Relaxed surfaces of SiZrTe (P4/nmm)

Miller indices refer to the conventional cell with roughly a = 3.7 Å, c = 9.7 Å. A slab's termination, or an adsorbate's site, needn't be the most stable one. Unless it was free, the lattice is the bulk crystal's, which may come from another functional.

A (001) slab (2 Si, 2 Te and 2 Zr atoms), relaxed in r2SCAN:
6
Lattice="3.6849 0 0 0 3.6849 0 0 0 22.0055" pbc="T T F"
Te 2.764 2.764 7.49
Zr 0.921 0.921 8.869
Si 2.764 0.921 11.003
Si 0.921 2.764 11.003
Zr 2.764 2.764 13.137
Te 0.921 0.921 14.516

A (001) slab with H added as an adsorbate (1 H, 4 Si, 4 Te and 4 Zr atoms), relaxed in r2SCAN with the first 8 atoms held:
13
Lattice="3.6849 3.6849 0 -3.6849 3.6849 0 0 0 22.0055" pbc="T T F"
Te -0.921 2.764 6.24
Te 2.764 2.764 6.24
Zr 0.921 0.921 7.619
Zr 0.921 4.606 7.619
Si -0.921 0.921 9.753
Si -2.764 2.764 9.753
Si 0.921 2.764 9.753
Si -0.921 4.606 9.753
H 2.745 4.606 11.331
Zr -0.921 2.817 11.921
Zr -0.921 6.395 11.921
Te 0.915 0.921 13.372
Te 0.927 4.606 13.375
